Ir4Mg4AlB (C2/m)

This crystal was derived from Ir2In2B (Immm; itself a constructed crystal) by replacing 50% of the B by Al in an ordered pattern, then replacing In by Mg.

The DFT code relaxed the cell in r2SCAN, with the DFT code's soft PAW datasets, plane waves to 500 eV, Gaussian smearing of 0.1 eV. A copy was also relaxed with PBEsol and the machine-learned potential PET-OMAD-S.

Computing times, on virtual CPUs of a shared AMD EPYC server
Method | k-points | One run
r2SCAN | 6×6×5 | 73 s on 1 CPU
PBEsol | 6×6×5 | 53 s on 1 CPU
HSE06 | 6×6×5 | 1.9 min on 4 CPUs
PET-OMAD-S | n/a | under 1 s on 1 CPU
One run is the wall time to compute the 10-atom cell from scratch, at fixed geometry with those k-points, plus any analysis of its bands, orbitals and charges, which differs between methods.

The density of states is a broadened average over interpolated bands, and can be 20% or more from the value at the Fermi level itself.

data_Ir4Mg4AlB
_symmetry_space_group_name_H-M 'C2/m'
_symmetry_Int_Tables_number 12
_cell_length_a 6.563
_cell_length_b 8.134
_cell_length_c 6.55
_cell_angle_alpha 90
_cell_angle_beta 116.22
_cell_angle_gamma 90
loop_
_atom_site_label
_atom_site_fract_x
_atom_site_fract_y
_atom_site_fract_z
Al1 0 0.5 0.5
B1 0 0 0
Mg1 0.2183 0.2927 0.2496
Ir1 0.0871 0 0.3535
Ir2 0.3435 0 0.0907

At 0 K, r2SCAN finds no imaginary vibration at the zone centre.

Formation energy (eV/atom): r2SCAN gives −0.539, PBEsol gives −0.439, PET-OMAD-S gives −0.447
Volume per atom (Å³): r2SCAN gives 15.68, PBEsol gives 15.61, PET-OMAD-S gives 15.56
Bulk modulus (GPa): PBEsol gives 137, PET-OMAD-S gives 134
Density of states at E_F (states/eV per atom): r2SCAN gives 0.32, PBEsol gives 0.35
Shear modulus (GPa): PBEsol gives 56, PET-OMAD-S gives 56
Debye temperature from elasticity (K): PBEsol gives 321, PET-OMAD-S gives 323

It has no band gap in r2SCAN. It has none in HSE06 either.